Relaxed structures from a DFT study of these cases:
- MoCl5 adsorbed on a full inhibitor layer of thiophene (bound by thiophene → C4H4S*; 2.7 per nm²) on bare W(110)
- the reaction MoCl5 → MoCl4* + Cl* at a full inhibitor layer of thiophene (bound by thiophene → C4H4S*; 2.7 per nm²) on bare W(110)
- MoCl5 adsorbed on a full inhibitor layer of thiophene (bound by thiophene → C4H4S*; 2.7 per nm²), less one molecule per cell, on bare W(110)
- the reaction MoCl5 → MoCl4* + Cl* at a full inhibitor layer of thiophene (bound by thiophene → C4H4S*; 2.7 per nm²), less one molecule per cell, on bare W(110)

They can include metastable forms and reference structures, such as a clean host or a free molecule. Learned potentials proposed many of the starting structures, and made any amorphous part.

A slab (C16Cl5H16MoS4W84, net moment 2.1 μB), relaxed in r2SCAN+rVV10 with the first 42 atoms held:
126
Lattice="12.9382 0 0 -5.9863 11.47 0 0 0 27.5" pbc="T T F"
W 3.862 0.273 6
W 11.586 0.819 6
W 6.373 1.365 6
W 1.159 1.912 6
W 8.883 2.458 6
W 3.669 3.004 6
W -1.545 3.55 6
W 6.179 4.096 6
W 0.965 4.643 6
W 8.69 5.189 6
W 3.476 5.735 6
W -1.738 6.281 6
W 5.986 6.827 6
W 0.772 7.374 6
W 8.497 7.92 6
W 3.283 8.466 6
W -1.931 9.012 6
W 5.793 9.558 6
W 0.579 10.104 6
W -4.635 10.651 6
W 3.09 11.197 6
W 0 0 8.235
W 7.724 0.546 8.235
W 2.51 1.092 8.235
W 10.235 1.639 8.235
W 5.021 2.185 8.235
W -0.193 2.731 8.235
W 7.531 3.277 8.235
W 2.317 3.823 8.235
W 10.042 4.37 8.235
W 4.828 4.916 8.235
W -0.386 5.462 8.235
W 7.338 6.008 8.235
W 2.124 6.554 8.235
W -3.09 7.101 8.235
W 4.635 7.647 8.235
W -0.579 8.193 8.235
W 7.145 8.739 8.235
W 1.931 9.285 8.235
W -3.283 9.832 8.235
W 4.441 10.378 8.235
W -0.772 10.924 8.235
W 1.166 1.907 10.437
W 0.961 4.632 10.447
W 3.867 0.267 10.493
W 11.564 0.808 10.475
W 6.37 1.362 10.473
W 8.896 2.456 10.465
W 3.664 3.013 10.48
W -1.529 3.571 10.471
W 6.17 4.081 10.501
W 8.685 5.2 10.475
W 3.473 5.743 10.452
W -1.747 6.277 10.477
W 5.996 6.809 10.473
W 0.779 7.358 10.473
W 8.493 7.933 10.472
W 3.298 8.495 10.472
W -1.918 9.006 10.461
W 5.791 9.545 10.473
W 0.581 10.121 10.46
W -4.638 10.657 10.453
W 3.082 11.193 10.471
W 0.041 0.008 12.628
W 10.282 1.645 12.631
W 2.313 3.826 12.62
W 2.134 6.57 12.605
W -3.1 7.059 12.642
W -0.575 8.226 12.632
W 7.11 8.685 12.615
W 7.73 0.594 12.689
W 2.508 1.074 12.672
W -0.153 2.68 12.655
W 7.582 3.319 12.657
W 10.046 4.324 12.717
W 4.818 4.975 12.722
W 7.317 6.016 12.708
W 4.596 7.622 12.682
W 1.89 9.3 12.684
W -3.338 9.798 12.712
W -0.802 10.936 12.716
W 4.974 2.195 12.784
W -0.284 5.493 12.762
W 4.507 10.423 12.788
C -4.312 11.117 14.142
C 4.053 3.523 14.212
C 0.461 4.095 14.263
C 5.251 9.038 14.282
S -1.921 5.845 14.498
S -1.724 9.366 14.502
S 2.81 10.734 14.537
S 6.665 2.049 14.563
C 11.158 3.031 14.578
H 3.05 3.276 14.62
C 3.004 7.939 14.573
H -5.372 11.058 14.57
C 7.16 3.802 14.73
C -0.331 3.033 14.818
C 10.316 4.216 14.82
H 1.392 4.291 14.813
C 6.089 4.804 14.816
C 2.081 9.082 14.782
H 6.199 9.171 14.815
C 2.44 0.578 14.942
C 4.692 4.571 14.932
C 4.447 8.002 14.853
C -1.14 11.033 14.888
H 10.668 2.118 14.969
H 2.534 7.013 14.958
Cl 8.065 7.35 14.954
C 3.839 0.578 15.107
H 6.409 5.685 15.356
H 1.899 1.313 15.533
H 7.915 3.904 15.5
H 0.056 2.361 15.58
H 4.109 5.241 15.56
H 4.863 7.336 15.606
H 1.357 9.034 15.589
H -0.295 11.045 15.572
H 4.211 1.422 15.679
H 9.64 4.224 15.666
Cl 7.276 9.888 17.061
Cl -2.607 7.509 17.455
Mo 8.114 7.863 17.667
Cl 6.787 6.032 17.888
Cl 8.158 8.344 19.889

A slab (C16Cl5H16MoS4W84, net moment 2.2 μB), relaxed in r2SCAN+rVV10 with the first 42 atoms held:
126
Lattice="12.9382 0 0 -5.9863 11.47 0 0 0 27.5" pbc="T T F"
W 3.862 0.273 6
W 11.586 0.819 6
W 6.373 1.365 6
W 1.159 1.912 6
W 8.883 2.458 6
W 3.669 3.004 6
W -1.545 3.55 6
W 6.179 4.096 6
W 0.965 4.643 6
W 8.69 5.189 6
W 3.476 5.735 6
W -1.738 6.281 6
W 5.986 6.827 6
W 0.772 7.374 6
W 8.497 7.92 6
W 3.283 8.466 6
W -1.931 9.012 6
W 5.793 9.558 6
W 0.579 10.104 6
W -4.635 10.651 6
W 3.09 11.197 6
W 0 0 8.235
W 7.724 0.546 8.235
W 2.51 1.092 8.235
W 10.235 1.639 8.235
W 5.021 2.185 8.235
W -0.193 2.731 8.235
W 7.531 3.277 8.235
W 2.317 3.823 8.235
W 10.042 4.37 8.235
W 4.828 4.916 8.235
W -0.386 5.462 8.235
W 7.338 6.008 8.235
W 2.124 6.554 8.235
W -3.09 7.101 8.235
W 4.635 7.647 8.235
W -0.579 8.193 8.235
W 7.145 8.739 8.235
W 1.931 9.285 8.235
W -3.283 9.832 8.235
W 4.441 10.378 8.235
W -0.772 10.924 8.235
W 1.165 1.908 10.44
W 3.866 0.268 10.495
W 11.565 0.809 10.475
W 6.367 1.361 10.474
W 8.895 2.456 10.464
W 3.665 3.015 10.483
W -1.53 3.571 10.473
W 6.166 4.076 10.496
W 0.961 4.632 10.453
W 8.685 5.198 10.467
W 3.473 5.742 10.453
W -1.744 6.278 10.474
W 5.998 6.812 10.473
W 0.781 7.358 10.471
W 8.494 7.937 10.47
W 3.301 8.493 10.472
W -1.917 9.008 10.458
W 5.794 9.547 10.476
W 0.581 10.12 10.459
W -4.639 10.657 10.458
W 3.082 11.193 10.474
W 0.045 0.003 12.633
W 10.287 1.645 12.632
W 2.314 3.825 12.628
W 2.131 6.575 12.604
W -3.089 7.046 12.621
W -0.571 8.225 12.631
W 7.115 8.67 12.647
W 7.724 0.596 12.687
W 2.511 1.077 12.676
W -0.155 2.684 12.661
W 7.579 3.317 12.653
W 10.037 4.321 12.721
W 4.822 4.976 12.72
W 7.326 6.02 12.669
W 4.606 7.618 12.688
W 1.89 9.3 12.687
W -3.333 9.785 12.71
W -0.801 10.933 12.718
W 4.97 2.198 12.794
W -0.295 5.497 12.766
W 4.504 10.423 12.781
C -4.308 11.113 14.137
C 4.072 3.541 14.227
C 0.465 4.103 14.265
C 5.211 9.049 14.293
S -1.952 5.839 14.512
C 2.965 7.947 14.544
S -1.723 9.36 14.507
S 2.809 10.744 14.53
S 6.667 2.049 14.561
C 11.175 3.019 14.583
H 3.074 3.296 14.649
H -5.354 11.025 14.592
C 7.176 3.793 14.731
C -0.316 3.04 14.828
C 10.311 4.19 14.817
H 1.401 4.299 14.81
C 6.12 4.805 14.845
C 4.407 8.008 14.847
C 2.06 9.101 14.78
C 2.444 0.569 14.939
C 4.721 4.59 14.942
H 2.487 7.024 14.928
H 6.107 9.258 14.886
C -1.134 11.028 14.885
H 10.697 2.104 14.982
C 3.845 0.576 15.095
Cl 8.012 7.588 15.082
H 6.463 5.678 15.392
H 7.934 3.889 15.498
H 1.901 1.282 15.554
H 0.077 2.368 15.586
H 4.144 5.266 15.566
H 4.796 7.375 15.639
H 1.353 9.059 15.603
H -0.295 11.041 15.577
H 4.214 1.417 15.673
H 9.651 4.202 15.676
Cl 7.078 10.08 17.025
Mo 7.764 7.816 17.434
Cl 8.499 5.541 17.558
Cl 5.758 7.276 18.331
Cl -3.492 8.505 18.766

A slab (C16Cl5H16MoS4W84, net moment 2 μB), relaxed in r2SCAN+rVV10 with the first 42 atoms held:
126
Lattice="12.9382 0 0 -5.9863 11.47 0 0 0 27.5" pbc="T T F"
W 3.862 0.273 6
W 11.586 0.819 6
W 6.373 1.365 6
W 1.159 1.912 6
W 8.883 2.458 6
W 3.669 3.004 6
W -1.545 3.55 6
W 6.179 4.096 6
W 0.965 4.643 6
W 8.69 5.189 6
W 3.476 5.735 6
W -1.738 6.281 6
W 5.986 6.827 6
W 0.772 7.374 6
W 8.497 7.92 6
W 3.283 8.466 6
W -1.931 9.012 6
W 5.793 9.558 6
W 0.579 10.104 6
W -4.635 10.651 6
W 3.09 11.197 6
W 0 0 8.235
W 7.724 0.546 8.235
W 2.51 1.092 8.235
W 10.235 1.639 8.235
W 5.021 2.185 8.235
W -0.193 2.731 8.235
W 7.531 3.277 8.235
W 2.317 3.823 8.235
W 10.042 4.37 8.235
W 4.828 4.916 8.235
W -0.386 5.462 8.235
W 7.338 6.008 8.235
W 2.124 6.554 8.235
W -3.09 7.101 8.235
W 4.635 7.647 8.235
W -0.579 8.193 8.235
W 7.145 8.739 8.235
W 1.931 9.285 8.235
W -3.283 9.832 8.235
W 4.441 10.378 8.235
W -0.772 10.924 8.235
W 1.162 1.911 10.441
W 3.47 5.742 10.45
W 3.864 0.268 10.505
W 11.564 0.811 10.477
W 6.365 1.359 10.485
W 8.891 2.456 10.475
W 3.663 3.009 10.484
W -1.536 3.576 10.479
W 6.16 4.063 10.478
W 0.965 4.631 10.465
W 8.682 5.198 10.466
W -1.745 6.279 10.476
W 5.998 6.813 10.452
W 0.779 7.358 10.474
W 8.504 7.942 10.459
W 3.301 8.493 10.472
W -1.92 9.01 10.471
W 5.792 9.548 10.463
W 0.581 10.117 10.462
W -4.636 10.658 10.464
W 3.084 11.192 10.47
W 0.042 0.024 12.627
W 10.287 1.647 12.646
W 2.305 3.834 12.635
W 7.315 6.039 12.609
W 2.139 6.573 12.611
W -3.125 7.052 12.649
W -0.574 8.231 12.639
W 7.086 8.679 12.625
W 7.742 0.567 12.692
W 2.507 1.089 12.697
W -0.166 2.689 12.663
W 7.587 3.305 12.684
W 10.025 4.332 12.737
W 4.824 4.969 12.692
W 4.603 7.593 12.685
W 1.898 9.291 12.684
W -3.372 9.772 12.743
W -0.808 10.925 12.726
W 4.958 2.195 12.814
W -0.309 5.514 12.761
W 4.529 10.404 12.766
C 0.49 4.111 14.24
C 5.362 9.002 14.224
C -4.33 11.124 14.169
C 4.193 3.58 14.303
S -1.955 5.872 14.516
S -1.737 9.361 14.512
S 2.865 10.708 14.516
S 6.672 1.958 14.55
C 11.19 3.051 14.597
C 6.359 4.757 14.599
C 3.105 7.928 14.632
H -5.381 11.084 14.603
H 6.372 9.052 14.71
C -0.303 3.074 14.832
H 3.242 3.36 14.81
C 7.294 3.625 14.766
C 10.325 4.222 14.828
H 1.458 4.264 14.754
C 2.155 9.052 14.781
C 4.93 4.655 14.879
C 4.549 8.012 14.861
C -1.149 11.028 14.889
C 2.434 0.589 14.952
H 10.716 2.156 15.041
H 6.814 5.685 14.991
C 3.839 0.585 15.091
H 2.668 7.017 15.072
H 1.902 1.317 15.56
H 0.082 2.398 15.59
H 7.988 3.653 15.595
H 4.478 5.33 15.599
H 4.988 7.343 15.593
H 1.469 9.031 15.622
H -0.313 11.032 15.586
H 4.219 1.421 15.67
H 9.675 4.191 15.691
Cl 11.539 0.047 16.576
Cl 9.236 2.235 17.367
Cl 1.352 11.068 17.557
Mo 3.62 11.37 17.85
Cl 3.894 9.022 17.937
Cl 10.078 0.262 19.991

A slab (C16Cl5H16MoS4W84, net moment 2 μB), relaxed in r2SCAN+rVV10 with the first 42 atoms held:
126
Lattice="12.9382 0 0 -5.9863 11.47 0 0 0 27.5" pbc="T T F"
W 3.862 0.273 6
W 11.586 0.819 6
W 6.373 1.365 6
W 1.159 1.912 6
W 8.883 2.458 6
W 3.669 3.004 6
W -1.545 3.55 6
W 6.179 4.096 6
W 0.965 4.643 6
W 8.69 5.189 6
W 3.476 5.735 6
W -1.738 6.281 6
W 5.986 6.827 6
W 0.772 7.374 6
W 8.497 7.92 6
W 3.283 8.466 6
W -1.931 9.012 6
W 5.793 9.558 6
W 0.579 10.104 6
W -4.635 10.651 6
W 3.09 11.197 6
W 0 0 8.235
W 7.724 0.546 8.235
W 2.51 1.092 8.235
W 10.235 1.639 8.235
W 5.021 2.185 8.235
W -0.193 2.731 8.235
W 7.531 3.277 8.235
W 2.317 3.823 8.235
W 10.042 4.37 8.235
W 4.828 4.916 8.235
W -0.386 5.462 8.235
W 7.338 6.008 8.235
W 2.124 6.554 8.235
W -3.09 7.101 8.235
W 4.635 7.647 8.235
W -0.579 8.193 8.235
W 7.145 8.739 8.235
W 1.931 9.285 8.235
W -3.283 9.832 8.235
W 4.441 10.378 8.235
W -0.772 10.924 8.235
W 1.169 1.908 10.435
W 0.971 4.634 10.449
W 3.866 0.265 10.491
W 11.568 0.813 10.464
W 6.366 1.361 10.467
W 8.896 2.456 10.464
W 3.666 3.017 10.478
W -1.526 3.572 10.469
W 6.166 4.078 10.487
W 8.693 5.203 10.475
W 3.477 5.751 10.464
W -1.731 6.27 10.463
W 5.999 6.834 10.491
W 0.781 7.355 10.474
W 8.508 7.931 10.476
W 3.298 8.489 10.474
W -1.92 8.998 10.465
W 5.793 9.55 10.463
W 0.577 10.117 10.455
W -4.645 10.645 10.472
W 3.075 11.194 10.459
W 0.047 0.023 12.63
W 10.289 1.64 12.623
W -0.157 2.688 12.648
W 2.318 3.827 12.628
W 7.302 5.993 12.647
W 2.144 6.593 12.619
W -0.588 8.229 12.636
W 7.717 0.588 12.68
W 2.509 1.082 12.671
W 7.584 3.317 12.656
W 10.051 4.32 12.715
W 4.824 4.977 12.712
W -3.084 7.07 12.67
W 4.589 7.664 12.705
W 1.88 9.298 12.673
W -3.329 9.82 12.727
W 4.491 10.441 12.694
W -0.804 10.93 12.723
W 4.979 2.196 12.774
W -0.299 5.508 12.75
W 7.087 8.716 12.755
C 4.076 3.527 14.2
C 0.484 4.096 14.235
C -4.311 11.142 14.153
C 5.498 8.995 14.286
S 6.666 2.015 14.542
C 11.176 3.026 14.544
S -1.888 5.833 14.527
S -1.726 9.38 14.525
H 5.271 10.088 14.549
S 2.829 10.739 14.486
H 3.077 3.281 14.621
Cl 8.16 7.296 14.562
C 3.064 7.963 14.628
H -5.347 11.076 14.617
C 7.187 3.752 14.739
C -0.314 3.044 14.804
C 10.328 4.207 14.813
H 1.412 4.295 14.792
C 2.123 9.081 14.778
C 2.448 0.601 14.945
H 10.706 2.108 14.949
C 4.733 4.557 14.937
C 6.133 4.761 14.871
C 4.526 8 14.931
C -1.136 11.048 14.892
H 2.607 7.038 15.025
C 3.846 0.598 15.104
H 4.945 7.021 15.132
H 7.956 3.823 15.498
H 6.459 5.619 15.455
H 1.903 1.312 15.56
H 0.058 2.372 15.572
H 4.163 5.21 15.594
H 1.395 9.058 15.583
H -0.295 11.06 15.582
H 4.22 1.439 15.68
H 9.677 4.195 15.679
Cl 11.508 0.064 16.334
Mo 5.629 9.087 16.526
Cl 7.904 9.486 16.943
Cl 6.036 6.924 17.453
Cl 3.673 9.237 17.753

A slab (C12Cl5H12MoS3W84, net moment 1.1 μB), relaxed in r2SCAN+rVV10 with the first 42 atoms held:
117
Lattice="12.9382 0 0 -5.9863 11.47 0 0 0 25" pbc="T T F"
W 3.862 0.273 6
W 11.586 0.819 6
W 6.373 1.365 6
W 1.159 1.912 6
W 8.883 2.458 6
W 3.669 3.004 6
W -1.545 3.55 6
W 6.179 4.096 6
W 0.965 4.643 6
W 8.69 5.189 6
W 3.476 5.735 6
W -1.738 6.281 6
W 5.986 6.827 6
W 0.772 7.374 6
W 8.497 7.92 6
W 3.283 8.466 6
W -1.931 9.012 6
W 5.793 9.558 6
W 0.579 10.104 6
W -4.635 10.651 6
W 3.09 11.197 6
W 0 0 8.235
W 7.724 0.546 8.235
W 2.51 1.092 8.235
W 10.235 1.639 8.235
W 5.021 2.185 8.235
W -0.193 2.731 8.235
W 7.531 3.277 8.235
W 2.317 3.823 8.235
W 10.042 4.37 8.235
W 4.828 4.916 8.235
W -0.386 5.462 8.235
W 7.338 6.008 8.235
W 2.124 6.554 8.235
W -3.09 7.101 8.235
W 4.635 7.647 8.235
W -0.579 8.193 8.235
W 7.145 8.739 8.235
W 1.931 9.285 8.235
W -3.283 9.832 8.235
W 4.441 10.378 8.235
W -0.772 10.924 8.235
W 1.159 1.918 10.423
W 0.977 4.633 10.446
W 0.572 10.111 10.427
W 3.851 0.258 10.468
W 11.58 0.807 10.492
W 6.372 1.378 10.508
W 8.895 2.462 10.502
W 3.7 3.012 10.474
W -1.532 3.573 10.485
W 6.19 4.114 10.483
W 8.679 5.183 10.477
W 3.486 5.742 10.467
W -1.747 6.284 10.456
W 5.992 6.801 10.466
W 0.772 7.355 10.46
W 8.491 7.934 10.471
W 3.293 8.495 10.464
W -1.93 9.017 10.475
W 5.781 9.555 10.473
W -4.636 10.657 10.468
W 3.083 11.221 10.49
W 0.048 0.031 12.633
W 2.521 1.155 12.641
W 2.301 3.857 12.587
W 2.144 6.581 12.614
W -3.088 7.071 12.62
W -0.589 8.234 12.631
W 7.085 8.722 12.601
W 1.881 9.275 12.605
W 7.722 0.501 12.693
W 10.287 1.671 12.7
W 5.028 2.223 12.657
W -0.196 2.706 12.675
W 10.066 4.391 12.679
W -0.308 5.533 12.723
W 7.309 5.989 12.737
W 4.597 7.594 12.664
W -0.754 10.972 12.703
W 7.52 3.328 12.784
W 4.801 4.912 12.767
W -3.376 9.788 12.774
W 4.516 10.402 12.801
C 0.662 4.171 14.143
C 5.357 8.995 14.22
C -4.206 11.222 14.207
C 4.073 0.758 14.509
S -1.924 5.863 14.502
S -1.671 9.449 14.517
Cl 8.532 1.879 14.553
H 1.719 4.202 14.557
S 2.781 10.489 14.573
C 3.177 7.763 14.661
C 2.156 8.826 14.71
H 6.393 9.035 14.657
H -5.219 11.198 14.696
C 2.629 0.752 14.795
C 10.455 4.175 14.804
C -0.987 11.106 14.792
H 4.541 1.678 14.902
C -1.499 3.1 14.868
C -0.079 3.185 14.882
C 4.603 7.95 14.852
Cl 7.485 6.474 15.088
H 2.819 6.841 15.133
Mo 6.647 4.177 15.164
Cl 4.374 4.796 15.207
H 11.064 2.22 15.39
H 2.27 1.448 15.548
H 0.45 2.46 15.492
H 5.116 7.249 15.499
H 1.372 8.725 15.455
H 9.687 4.158 15.569
H -0.289 11.195 15.617
Cl 5.91 2.304 16.442
Cl 8.101 4.304 17.068

A slab (C12Cl5H12MoS3W84, net moment 0.9 μB), relaxed in r2SCAN+rVV10 with the first 42 atoms held:
117
Lattice="12.9382 0 0 -5.9863 11.47 0 0 0 25" pbc="T T F"
W 3.862 0.273 6
W 11.586 0.819 6
W 6.373 1.365 6
W 1.159 1.912 6
W 8.883 2.458 6
W 3.669 3.004 6
W -1.545 3.55 6
W 6.179 4.096 6
W 0.965 4.643 6
W 8.69 5.189 6
W 3.476 5.735 6
W -1.738 6.281 6
W 5.986 6.827 6
W 0.772 7.374 6
W 8.497 7.92 6
W 3.283 8.466 6
W -1.931 9.012 6
W 5.793 9.558 6
W 0.579 10.104 6
W -4.635 10.651 6
W 3.09 11.197 6
W 0 0 8.235
W 7.724 0.546 8.235
W 2.51 1.092 8.235
W 10.235 1.639 8.235
W 5.021 2.185 8.235
W -0.193 2.731 8.235
W 7.531 3.277 8.235
W 2.317 3.823 8.235
W 10.042 4.37 8.235
W 4.828 4.916 8.235
W -0.386 5.462 8.235
W 7.338 6.008 8.235
W 2.124 6.554 8.235
W -3.09 7.101 8.235
W 4.635 7.647 8.235
W -0.579 8.193 8.235
W 7.145 8.739 8.235
W 1.931 9.285 8.235
W -3.283 9.832 8.235
W 4.441 10.378 8.235
W -0.772 10.924 8.235
W 1.172 1.903 10.431
W 5.775 9.564 10.445
W 0.57 10.118 10.45
W 3.853 0.251 10.477
W 11.571 0.81 10.48
W 6.368 1.382 10.467
W 8.888 2.476 10.477
W 3.684 3.012 10.469
W -1.529 3.571 10.473
W 6.19 4.122 10.51
W 0.976 4.631 10.463
W 8.681 5.193 10.493
W 3.484 5.747 10.461
W -1.732 6.276 10.455
W 5.993 6.822 10.472
W 0.782 7.358 10.473
W 8.494 7.933 10.493
W 3.297 8.488 10.471
W -1.924 9.005 10.476
W -4.635 10.652 10.471
W 3.071 11.207 10.467
W 0.079 -0.001 12.646
W 7.744 0.558 12.609
W 10.302 1.63 12.625
W 4.976 2.201 12.613
W 2.272 3.859 12.583
W 2.132 6.599 12.617
W -0.577 8.232 12.639
W 7.092 8.716 12.6
W 2.524 1.114 12.659
W -0.18 2.68 12.654
W 10.032 4.328 12.684
W 4.834 4.972 12.711
W -3.042 7.012 12.686
W 4.62 7.608 12.698
W 1.897 9.289 12.681
W -0.772 10.979 12.701
W 7.575 3.265 12.758
W -0.333 5.513 12.763
W 7.293 5.968 12.804
W -3.324 9.816 12.782
W 4.542 10.414 12.76
C 0.579 4.103 14.181
C -4.203 11.198 14.199
C 5.21 9.082 14.309
Cl 8.199 7.594 14.512
S -1.646 9.377 14.527
S 2.807 10.805 14.483
H 1.601 4.209 14.63
S -1.938 5.712 14.569
C 2.939 8.008 14.561
H -5.243 11.134 14.65
C 11.358 2.914 14.69
Cl 4.36 3.59 14.684
C -0.154 3.054 14.843
C 10.374 4 14.755
C 2.044 9.167 14.777
C 4.378 8.073 14.86
H 6.146 9.205 14.864
C -1.014 11.029 14.89
C 2.603 0.654 14.956
H 2.478 7.089 14.972
C 4.003 0.585 15.128
H 10.961 1.993 15.138
Cl 7.432 2.48 15.13
Mo 6.491 4.667 15.103
H 0.357 2.348 15.488
H 9.639 3.953 15.548
H -0.133 11.042 15.525
H 2.116 1.419 15.557
H 4.744 7.413 15.636
H 1.328 9.149 15.592
H 4.419 1.404 15.704
Cl 8.18 5.311 16.601
Cl 5.081 5.597 16.803

A slab (C12Cl5H12MoS3W84, net moment 1.5 μB), relaxed in r2SCAN+rVV10 with the first 42 atoms held:
117
Lattice="12.9382 0 0 -5.9863 11.47 0 0 0 25" pbc="T T F"
W 3.862 0.273 6
W 11.586 0.819 6
W 6.373 1.365 6
W 1.159 1.912 6
W 8.883 2.458 6
W 3.669 3.004 6
W -1.545 3.55 6
W 6.179 4.096 6
W 0.965 4.643 6
W 8.69 5.189 6
W 3.476 5.735 6
W -1.738 6.281 6
W 5.986 6.827 6
W 0.772 7.374 6
W 8.497 7.92 6
W 3.283 8.466 6
W -1.931 9.012 6
W 5.793 9.558 6
W 0.579 10.104 6
W -4.635 10.651 6
W 3.09 11.197 6
W 0 0 8.235
W 7.724 0.546 8.235
W 2.51 1.092 8.235
W 10.235 1.639 8.235
W 5.021 2.185 8.235
W -0.193 2.731 8.235
W 7.531 3.277 8.235
W 2.317 3.823 8.235
W 10.042 4.37 8.235
W 4.828 4.916 8.235
W -0.386 5.462 8.235
W 7.338 6.008 8.235
W 2.124 6.554 8.235
W -3.09 7.101 8.235
W 4.635 7.647 8.235
W -0.579 8.193 8.235
W 7.145 8.739 8.235
W 1.931 9.285 8.235
W -3.283 9.832 8.235
W 4.441 10.378 8.235
W -0.772 10.924 8.235
W 1.171 1.909 10.435
W 0.571 10.11 10.443
W 3.853 0.256 10.488
W 11.568 0.811 10.471
W 6.363 1.376 10.474
W 8.894 2.475 10.471
W 3.673 3.014 10.482
W -1.528 3.572 10.471
W 6.194 4.108 10.507
W 0.973 4.634 10.463
W 8.681 5.195 10.473
W 3.487 5.743 10.466
W -1.745 6.279 10.473
W 5.989 6.805 10.467
W 0.779 7.358 10.476
W 8.488 7.93 10.478
W 3.293 8.491 10.467
W -1.924 9.008 10.469
W 5.786 9.553 10.47
W -4.634 10.66 10.464
W 3.078 11.204 10.465
W 0.057 0.035 12.632
W 7.781 0.543 12.593
W 10.286 1.652 12.637
W 5.045 2.159 12.629
W -0.171 2.685 12.649
W 2.298 3.844 12.613
W 2.123 6.593 12.612
W -3.099 7.063 12.622
W 7.087 8.706 12.598
W 2.549 1.131 12.698
W 7.556 3.302 12.714
W 10.019 4.329 12.709
W 4.794 4.961 12.742
W 4.607 7.612 12.68
W -0.578 8.245 12.651
W 1.901 9.281 12.689
W -0.77 10.948 12.698
W -0.314 5.515 12.756
W 7.293 5.97 12.789
W -3.359 9.786 12.751
W 4.534 10.424 12.762
C 0.502 4.099 14.222
C 5.312 9.042 14.236
C -4.296 11.148 14.173
S -1.97 5.845 14.502
S -1.706 9.434 14.525
S 2.82 10.795 14.505
C 11.185 3.042 14.608
C 3.031 8.006 14.621
H -5.354 11.119 14.599
H 1.485 4.19 14.728
H 6.311 9.08 14.725
Cl 6.494 2.41 14.757
C -0.306 3.074 14.823
C 10.297 4.196 14.804
C 2.108 9.146 14.796
C -1.098 11.122 14.842
C 2.461 0.635 14.927
C 4.477 8.059 14.852
C 3.874 0.691 14.985
H 10.715 2.132 15.022
Cl 4.014 4.449 15.041
H 2.582 7.092 15.044
Cl 7.76 6.803 15.066
Mo 6.386 4.792 15.332
H 1.941 1.386 15.517
H 4.231 1.564 15.52
H 0.103 2.387 15.559
H 9.566 4.168 15.607
H 4.876 7.389 15.606
H 1.37 9.11 15.591
H -0.285 11.147 15.563
Cl 7.93 3.953 16.952
Cl 5.545 5.96 17.255

A slab (C12Cl5H12MoS3W84, net moment 2.9 μB), relaxed in r2SCAN+rVV10 with the first 42 atoms held:
117
Lattice="12.9382 0 0 -5.9863 11.47 0 0 0 25" pbc="T T F"
W 3.862 0.273 6
W 11.586 0.819 6
W 6.373 1.365 6
W 1.159 1.912 6
W 8.883 2.458 6
W 3.669 3.004 6
W -1.545 3.55 6
W 6.179 4.096 6
W 0.965 4.643 6
W 8.69 5.189 6
W 3.476 5.735 6
W -1.738 6.281 6
W 5.986 6.827 6
W 0.772 7.374 6
W 8.497 7.92 6
W 3.283 8.466 6
W -1.931 9.012 6
W 5.793 9.558 6
W 0.579 10.104 6
W -4.635 10.651 6
W 3.09 11.197 6
W 0 0 8.235
W 7.724 0.546 8.235
W 2.51 1.092 8.235
W 10.235 1.639 8.235
W 5.021 2.185 8.235
W -0.193 2.731 8.235
W 7.531 3.277 8.235
W 2.317 3.823 8.235
W 10.042 4.37 8.235
W 4.828 4.916 8.235
W -0.386 5.462 8.235
W 7.338 6.008 8.235
W 2.124 6.554 8.235
W -3.09 7.101 8.235
W 4.635 7.647 8.235
W -0.579 8.193 8.235
W 7.145 8.739 8.235
W 1.931 9.285 8.235
W -3.283 9.832 8.235
W 4.441 10.378 8.235
W -0.772 10.924 8.235
W 1.164 1.912 10.428
W 0.574 10.111 10.445
W 3.852 0.254 10.473
W 11.573 0.803 10.483
W 6.365 1.38 10.473
W 8.895 2.472 10.478
W 3.682 3.018 10.477
W -1.527 3.573 10.469
W 6.192 4.112 10.477
W 0.97 4.638 10.466
W 8.682 5.19 10.472
W 3.481 5.744 10.467
W -1.745 6.28 10.475
W 5.99 6.805 10.463
W 0.773 7.362 10.479
W 8.493 7.931 10.475
W 3.293 8.492 10.469
W -1.928 9.015 10.482
W 5.788 9.55 10.47
W -4.632 10.657 10.476
W 3.08 11.203 10.471
W 7.782 0.549 12.62
W 10.292 1.634 12.647
W 5.015 2.206 12.599
W -0.179 2.683 12.643
W 2.277 3.875 12.621
W 2.117 6.584 12.629
W -3.109 7.069 12.637
W 7.093 8.702 12.612
W 0.069 0.024 12.654
W 2.536 1.158 12.661
W 7.544 3.25 12.697
W 10.015 4.323 12.711
W 4.792 4.914 12.723
W 7.314 5.977 12.708
W 4.602 7.586 12.664
W -0.587 8.245 12.658
W 1.906 9.279 12.679
W -0.747 10.973 12.693
W -0.335 5.525 12.764
W -3.365 9.793 12.788
W 4.554 10.404 12.779
C 0.5 4.096 14.211
C 5.359 8.979 14.224
C -4.191 11.23 14.219
S -2.02 5.845 14.517
S -1.659 9.486 14.538
S 2.843 10.753 14.509
C 11.162 3.054 14.617
C 3.079 7.954 14.644
C 4.06 0.808 14.698
H 1.513 4.143 14.691
H 6.389 8.968 14.68
H -5.22 11.206 14.686
C 2.614 0.767 14.848
C -0.32 3.087 14.824
C 10.238 4.188 14.816
C 4.527 7.986 14.843
C 2.145 9.092 14.789
C -0.98 11.155 14.805
H 10.71 2.132 15.026
H 4.491 1.713 15.141
Cl 7.268 2.617 15.116
H 2.628 7.039 15.064
Cl 4.427 4.551 15.166
Cl 7.436 6.158 15.2
H 2.176 1.498 15.523
H 4.961 7.246 15.507
H 0.093 2.391 15.55
H 9.519 4.163 15.628
H 1.403 9.056 15.58
H -0.219 11.204 15.577
Mo 6.476 4.292 16.581
Cl 5.221 2.886 17.946
Cl 8.232 4.563 18.067
